Relaxed structures: F-43m ZnTe(111)B on P63/mmc MnTe(0001)

4 cells of ZnTe(111)B on 4 of MnTe(0001), with [01-1] along [11-20]; the film is strained by −4.4% and −4.4% in the plane and +2.8% along its normal. The learned potential PET-MAD placed the film on the substrate, for up to three pairs of terminations. DFT then relaxed up to 6 Å on each side of the interface, with the rest of the substrate held and the rest of the film rigid, and the same atoms of each slab alone.

The interface (28 Mn, 56 Te and 28 Zn atoms), relaxed in r2SCAN+rVV10:
112
Lattice="-8.2253 0 0 4.1127 -7.1233 0 0 0 64" pbc="T T F"
Te -2.343 -6.098 7.408
Te -4.399 -2.536 7.408
Mn -2.469 -3.793 8.955
Mn -4.526 -0.231 8.955
Mn -3.897 -6.995 9.405
Mn -5.954 -3.433 9.405
Te 0.024 -4.733 10.611
Te -2.032 -1.171 10.611
Te -4.117 -4.749 11.133
Te -6.174 -1.188 11.133
Mn 0.094 -7.059 12.55
Mn -1.962 -3.497 12.55
Mn 1.962 -3.613 12.681
Mn -0.094 -0.051 12.681
Te -2.056 -5.936 14.354
Te 2.056 -5.936 14.354
Te -4.113 -2.374 14.354
Te 0 -2.374 14.354
Mn -2.056 -3.562 15.997
Mn 2.056 -3.562 15.997
Mn -4.113 0 15.997
Mn 0 0 15.997
Te -4.113 -4.749 17.64
Te 0 -4.749 17.64
Te -6.169 -1.187 17.64
Te -2.056 -1.187 17.64
Mn -2.056 -3.562 19.283
Mn 2.056 -3.562 19.283
Mn -4.113 0 19.283
Mn 0 0 19.283
Te -2.056 -5.936 20.926
Te 2.056 -5.936 20.926
Te -4.113 -2.374 20.926
Te 0 -2.374 20.926
Mn -2.056 -3.562 22.569
Mn 2.056 -3.562 22.569
Mn -4.113 0 22.569
Mn 0 0 22.569
Te -4.113 -4.749 24.212
Te 0 -4.749 24.212
Te -6.169 -1.187 24.212
Te -2.056 -1.187 24.212
Mn 0.109 -7.06 25.847
Mn -2.054 -3.562 25.791
Mn 1.981 -3.62 25.968
Mn -0.08 -0.041 25.963
Te -2.038 -5.936 27.382
Te -4.096 -2.371 27.386
Te 2.067 -5.939 27.689
Te -0.006 -2.391 28.061
Mn -2.267 -3.697 29.029
Mn -4.158 -0.042 28.959
Mn -3.51 -7.101 29.526
Mn -5.832 -3.091 29.523
Te -4.014 -4.717 30.849
Te -5.55 -0.857 31.077
Zn -3.543 -4.466 33.455
Te 0.64 -6.818 34.457
Te -1.464 -3.284 34.708
Te -3.487 -6.818 34.774
Te -5.545 -3.261 34.789
Zn 0.596 -4.595 35.714
Zn -5.407 -0.793 35.718
Zn -1.57 -0.828 35.712
Zn -3.498 -4.452 36.032
Te 0.621 -4.464 38.373
Te -5.539 -0.895 38.377
Te -1.436 -0.9 38.372
Te -3.488 -4.459 38.551
Zn -1.436 -5.646 39.414
Zn 2.677 -5.646 39.414
Zn -3.492 -2.084 39.414
Zn 0.62 -2.084 39.414
Te -1.436 -5.644 42.032
Te 2.677 -5.644 42.032
Te -3.492 -2.083 42.032
Te 0.62 -2.083 42.032
Zn -3.492 -6.833 43.027
Zn 0.621 -6.833 43.027
Zn -5.548 -3.271 43.027
Zn -1.436 -3.271 43.027
Te -3.492 -6.832 45.645
Te 0.62 -6.832 45.645
Te -5.549 -3.27 45.645
Te -1.436 -3.27 45.645
Zn -3.492 -4.458 46.64
Zn 0.621 -4.458 46.64
Zn -5.548 -0.897 46.64
Zn -1.436 -0.897 46.64
Te -3.492 -4.457 49.258
Te 0.62 -4.457 49.258
Te -5.549 -0.896 49.258
Te -1.436 -0.896 49.258
Zn -1.436 -5.646 50.253
Zn 2.677 -5.646 50.253
Zn -3.492 -2.084 50.253
Zn 0.62 -2.084 50.253
Te -1.433 -5.641 52.852
Te 2.659 -5.64 52.852
Te -3.498 -2.086 52.902
Te 0.613 -2.098 52.852
Zn -3.5 -6.834 53.795
Zn 0.613 -6.82 53.898
Zn -5.567 -3.279 53.899
Zn -1.43 -3.281 53.904
Te -3.51 -6.842 56.444
Te 0.607 -6.529 56.528
Te -5.839 -3.439 56.527
Te -1.176 -3.443 56.535
Zn -3.508 -4.274 56.568
Zn -5.399 -1.003 56.571
Zn -1.619 -1.008 56.568

The strained slab of F-43m ZnTe(111)B alone (28 Te and 28 Zn atoms), relaxed in r2SCAN+rVV10:
56
Lattice="-8.2253 0 0 4.1127 -7.1233 0 0 0 35.84" pbc="T T F"
Te -3.512 -6.83 6.853
Te 0.597 -6.729 7.059
Te -5.65 -3.307 7.054
Te -1.331 -3.34 7.067
Zn -3.49 -2.089 7.704
Zn -3.504 -4.651 8.146
Zn -5.737 -0.79 8.148
Zn -1.281 -0.799 8.148
Zn 0.631 -4.463 8.394
Te -3.492 -4.472 10.795
Te -5.558 -0.898 10.794
Te -1.429 -0.899 10.797
Te 0.621 -4.465 10.928
Zn -1.438 -5.651 11.826
Zn 2.675 -5.651 11.826
Zn -3.494 -2.089 11.826
Zn 0.619 -2.089 11.826
Te -1.438 -5.65 14.444
Te 2.675 -5.65 14.444
Te -3.494 -2.088 14.444
Te 0.619 -2.088 14.444
Zn -3.494 -6.838 15.44
Zn 0.619 -6.838 15.44
Zn -5.55 -3.276 15.44
Zn -1.438 -3.276 15.44
Te -3.494 -6.837 18.057
Te 0.619 -6.837 18.057
Te -5.55 -3.276 18.057
Te -1.438 -3.276 18.057
Zn -3.494 -4.464 19.052
Zn 0.619 -4.464 19.052
Zn -5.55 -0.902 19.052
Zn -1.438 -0.902 19.052
Te -3.494 -4.463 21.671
Te 0.619 -4.463 21.671
Te -5.55 -0.901 21.671
Te -1.438 -0.901 21.671
Zn -1.438 -5.651 22.666
Zn 2.675 -5.651 22.666
Zn -3.494 -2.089 22.666
Zn 0.619 -2.089 22.666
Te -1.435 -5.646 25.264
Te 2.657 -5.646 25.264
Te -3.499 -2.091 25.314
Te 0.611 -2.103 25.265
Zn -3.501 -6.84 26.208
Zn 0.611 -6.825 26.311
Zn -5.569 -3.285 26.311
Zn -1.431 -3.286 26.316
Te -3.511 -6.848 28.856
Te 0.605 -6.534 28.94
Te -5.841 -3.444 28.94
Te -1.178 -3.448 28.947
Zn -3.51 -4.28 28.981
Zn -5.401 -1.008 28.983
Zn -1.621 -1.013 28.98

The interface (28 Mn, 56 Te and 28 Zn atoms), relaxed in r2SCAN+rVV10:
112
Lattice="-8.2253 0 0 4.1127 -7.1233 0 0 0 64" pbc="T T F"
Te -2.343 -6.098 7.356
Te -4.399 -2.536 7.356
Mn -2.469 -3.793 8.902
Mn -4.526 -0.231 8.902
Mn -3.897 -6.995 9.352
Mn -5.954 -3.433 9.352
Te 0.024 -4.733 10.558
Te -2.032 -1.171 10.558
Te -4.117 -4.749 11.08
Te -6.174 -1.188 11.08
Mn 0.094 -7.059 12.498
Mn -1.962 -3.497 12.498
Mn 1.962 -3.613 12.629
Mn -0.094 -0.051 12.629
Te -2.056 -5.936 14.302
Te 2.056 -5.936 14.302
Te -4.113 -2.374 14.302
Te 0 -2.374 14.302
Mn -2.056 -3.562 15.945
Mn 2.056 -3.562 15.945
Mn -4.113 0 15.945
Mn 0 0 15.945
Te -4.113 -4.749 17.588
Te 0 -4.749 17.588
Te -6.169 -1.187 17.588
Te -2.056 -1.187 17.588
Mn -2.056 -3.562 19.231
Mn 2.056 -3.562 19.231
Mn -4.113 0 19.231
Mn 0 0 19.231
Te -2.056 -5.936 20.873
Te 2.056 -5.936 20.873
Te -4.113 -2.374 20.873
Te 0 -2.374 20.873
Mn -2.056 -3.562 22.516
Mn 2.056 -3.562 22.516
Mn -4.113 0 22.516
Mn 0 0 22.516
Te -4.113 -4.749 24.159
Te 0 -4.749 24.159
Te -6.169 -1.187 24.159
Te -2.056 -1.187 24.159
Mn -2.062 -3.561 25.738
Mn -6.154 -3.544 25.801
Mn -8.196 -0.016 25.791
Mn -4.121 -0.021 25.805
Te -0.087 -2.468 27.447
Te -2.014 -5.816 27.454
Te -4.006 -2.428 27.47
Te 2.063 -5.947 27.63
Mn -8.153 -0.037 28.809
Mn -6.166 -3.556 28.945
Mn -0.005 -7.117 28.994
Mn -2.04 -3.567 29.353
Te -6.195 -1.191 30.145
Te -0.032 -4.773 31.432
Te -4.106 -4.743 31.442
Te -2.094 -1.255 31.447
Zn 2.059 -5.971 32.622
Zn -2.076 -5.701 32.867
Zn -3.93 -2.522 32.884
Zn -0.243 -2.533 32.866
Te -6.204 -1.205 32.979
Te 2.029 -5.963 35.32
Te -2.079 -5.889 35.54
Te -0.085 -2.439 35.539
Te -4.061 -2.446 35.554
Zn 2.034 -3.616 36.465
Zn -4.115 -0.016 36.465
Zn -0.054 -0.009 36.463
Zn -2.066 -3.595 36.613
Te -2.071 -3.596 39.121
Te 2.042 -3.596 39.121
Te -4.127 -0.034 39.121
Te -0.014 -0.034 39.121
Zn -4.127 -4.784 40.116
Zn -0.014 -4.784 40.116
Zn -6.183 -1.222 40.116
Zn -2.07 -1.222 40.116
Te -4.127 -4.783 42.734
Te -0.014 -4.783 42.734
Te -6.183 -1.221 42.734
Te -2.071 -1.221 42.734
Zn -2.07 -5.971 43.729
Zn 2.042 -5.971 43.729
Zn -4.127 -2.41 43.729
Zn -0.014 -2.41 43.729
Te -2.071 -5.97 46.347
Te 2.042 -5.97 46.347
Te -4.127 -2.409 46.347
Te -0.014 -2.409 46.347
Zn -2.07 -3.597 47.342
Zn 2.042 -3.597 47.342
Zn -4.127 -0.035 47.342
Zn -0.014 -0.035 47.342
Te -2.071 -3.596 49.96
Te 2.042 -3.596 49.96
Te -4.127 -0.034 49.96
Te -0.014 -0.034 49.96
Zn -4.127 -4.785 50.878
Zn -6.184 -1.221 50.879
Zn -2.07 -1.22 50.88
Zn -0.015 -4.784 51.167
Te -4.133 -4.864 53.451
Te -6.26 -1.183 53.453
Te -2.02 -1.18 53.455
Zn -4.139 -2.415 53.8
Te -0.024 -4.785 54.25
Zn -2.298 -6.097 54.882
Zn 2.251 -6.093 54.875
Zn -0.025 -2.154 54.869
Te -0.027 -0.033 56.583

The strained slab of F-43m ZnTe(111)B alone (28 Te and 28 Zn atoms), relaxed in r2SCAN+rVV10:
56
Lattice="-8.2253 0 0 4.1127 -7.1233 0 0 0 38.4" pbc="T T F"
Te -0.027 -4.713 6.76
Te -6.26 -1.255 6.759
Te -2.007 -1.267 6.757
Zn -1.635 -6.229 8.013
Zn 1.588 -6.233 8.003
Zn -0.02 -2.413 7.971
Zn -4.136 -1.895 8.002
Te -2.091 -5.969 10.566
Te 2.055 -5.97 10.558
Te -4.131 -2.436 10.557
Te -0.018 -2.417 10.575
Zn -2.058 -3.59 11.565
Zn 2.018 -3.593 11.564
Zn -0.022 -0.064 11.564
Zn -4.132 -0.043 11.56
Te -2.07 -3.613 14.176
Te 2.043 -3.613 14.176
Te -4.126 -0.052 14.176
Te -0.013 -0.052 14.176
Zn -4.126 -4.802 15.171
Zn -0.013 -4.802 15.171
Zn -6.182 -1.24 15.171
Zn -2.07 -1.24 15.171
Te -4.126 -4.801 17.789
Te -0.013 -4.801 17.789
Te -6.182 -1.239 17.789
Te -2.07 -1.239 17.789
Zn -2.069 -5.989 18.784
Zn 2.043 -5.989 18.784
Zn -4.126 -2.427 18.784
Zn -0.013 -2.427 18.784
Te -2.07 -5.988 21.402
Te 2.043 -5.988 21.402
Te -4.126 -2.426 21.402
Te -0.013 -2.426 21.402
Zn -2.07 -3.614 22.397
Zn 2.043 -3.614 22.397
Zn -4.126 -0.053 22.397
Zn -0.013 -0.053 22.397
Te -2.07 -3.613 25.015
Te 2.043 -3.613 25.015
Te -4.126 -0.052 25.015
Te -0.013 -0.052 25.015
Zn -4.126 -4.803 25.934
Zn -6.183 -1.238 25.934
Zn -2.069 -1.238 25.936
Zn -0.015 -4.802 26.222
Te -4.132 -4.881 28.507
Te -6.259 -1.201 28.509
Te -2.019 -1.198 28.511
Zn -4.138 -2.432 28.856
Te -0.024 -4.803 29.305
Zn -2.297 -6.115 29.937
Zn 2.252 -6.11 29.93
Zn -0.024 -2.172 29.925
Te -0.027 -0.05 31.638
